Relaxed crystal structures

HgCd2Te3 (Cmc21), relaxed in r2SCAN+rVV10:
{"group": "Cmc2_1", "cell": {"a": 13.804, "b": 7.97, "c": 7.563}, "sites": [["Hg", "4a", 0, 0.1666, 0], ["Cd", "8b", 0.1669, 0.3334, 0.5012], ["Te", "4a", 0, 0.1671, 0.626], ["Te", "8b", 0.1669, 0.3337, 0.1277]]}

Ag2GeTe3 (Cmc21), relaxed in r2SCAN+rVV10:
{"group": "Cmc2_1", "cell": {"a": 13.239, "b": 7.665, "c": 7.277}, "sites": [["Ge", "4a", 0, 0.162, 0], ["Ag", "8b", 0.162, 0.3399, 0.4754], ["Te", "4a", 0, 0.1613, 0.6279], ["Te", "8b", 0.1621, 0.3191, 0.0979]]}

Ag2SnTe3 (Cmc21), relaxed in r2SCAN+rVV10:
{"group": "Cmc2_1", "cell": {"a": 13.545, "b": 7.82, "c": 7.469}, "sites": [["Sn", "4a", 0, 0.1705, 0], ["Ag", "8b", 0.1653, 0.339, 0.4762], ["Te", "4a", 0, 0.1732, 0.6167], ["Te", "8b", 0.1694, 0.3301, 0.1072]]}

Au2SiTe3 (Cmc21), relaxed in r2SCAN+rVV10:
{"group": "Cmc2_1", "cell": {"a": 12.945, "b": 7.488, "c": 7.177}, "sites": [["Si", "4a", 0, 0.1618, 0], ["Au", "8b", 0.1587, 0.3375, 0.4647], ["Te", "4a", 0, 0.1595, 0.6313], ["Te", "8b", 0.1626, 0.321, 0.0922]]}

Ge3Te2Se (Cmc21), relaxed in r2SCAN+rVV10:
{"group": "Cmc2_1", "cell": {"a": 11.768, "b": 6.806, "c": 8.369}, "sites": [["Ge", "4a", 0, 0.014, 0.212], ["Ge", "8b", 0.342, 0.9939, 0.213], ["Se", "4a", 0, 0.3307, 0.0453], ["Te", "8b", 0.3315, 0.3354, 1.0315]]}

Sn3Te2Se (Cmc21), relaxed in r2SCAN+rVV10:
{"group": "Cmc2_1", "cell": {"a": 13.107, "b": 12.161, "c": 4.624}, "sites": [["Sn", "4a", 0, 0.1266, 0.315], ["Sn", "8b", 0.3426, 0.1225, 0.3439], ["Se", "4a", 0, 0.3499, 0.2483], ["Te", "8b", 0.3315, 0.3605, 0.2572]]}

Sn2GeTe3 (Cmc21), relaxed in r2SCAN+rVV10:
{"group": "Cmc2_1", "cell": {"a": 13.069, "b": 12.243, "c": 4.665}, "sites": [["Ge", "4a", 0, 0.14, 0.345], ["Sn", "8b", 0.33, 0.1248, 0.3306], ["Te", "4a", 0, 0.3612, 0.2609], ["Te", "8b", 0.3417, 0.3612, 0.2505]]}

PbSn2Te3 (Cmc21), relaxed in r2SCAN+rVV10:
{"group": "Cmc2_1", "cell": {"a": 13.469, "b": 12.464, "c": 4.695}, "sites": [["Pb", "4a", 0, 0.1259, 0.305], ["Sn", "8b", 0.3349, 0.128, 0.3183], ["Te", "4a", 0, 0.3653, 0.2524], ["Te", "8b", 0.3303, 0.3617, 0.2564]]}

Ag2GeTeSe2 (Cmc21), relaxed in r2SCAN:
{"group": "Cmc2_1", "cell": {"a": 12.508, "b": 7.477, "c": 7.092}, "sites": [["Ge", "4a", 0, 0.177, 0], ["Ag", "8b", 0.1679, 0.3465, 0.4525], ["Te", "4a", 0, 0.1572, 0.6214], ["Se", "8b", 0.1594, 0.3218, 0.0823]]}

AgPSe (Cmc21), relaxed in r2SCAN:
{"group": "Cmc2_1", "cell": {"a": 12.175, "b": 7.095, "c": 6.4}, "sites": [["P", "4a", 0, 0.1394, 0], ["Ag", "8b", 0.1438, 0.3271, 0.4905], ["P", "4a", 0, 0.1377, 0.6457], ["Se", "8b", 0.1516, 0.3029, 0.0797]]}

PbGe2Te3 (Cmc21), relaxed in r2SCAN+rVV10:
{"group": "Cmc2_1", "cell": {"a": 12.804, "b": 12.221, "c": 4.686}, "sites": [["Pb", "4a", 0, 0.1241, 0.315], ["Ge", "8b", 0.3363, 0.1412, 0.3392], ["Te", "4a", 0, 0.3659, 0.2314], ["Te", "8b", 0.3216, 0.3627, 0.2534]]}

Ag2GeTe3 (Cmc21), relaxed in r2SCANh:
{"group": "Cmc2_1", "cell": {"a": 13.323, "b": 7.725, "c": 7.294}, "sites": [["Ge", "4a", 0, 0.1621, 0], ["Ag", "8b", 0.1617, 0.3406, 0.4751], ["Te", "4a", 0, 0.1581, 0.6285], ["Te", "8b", 0.1609, 0.3177, 0.0959]]}
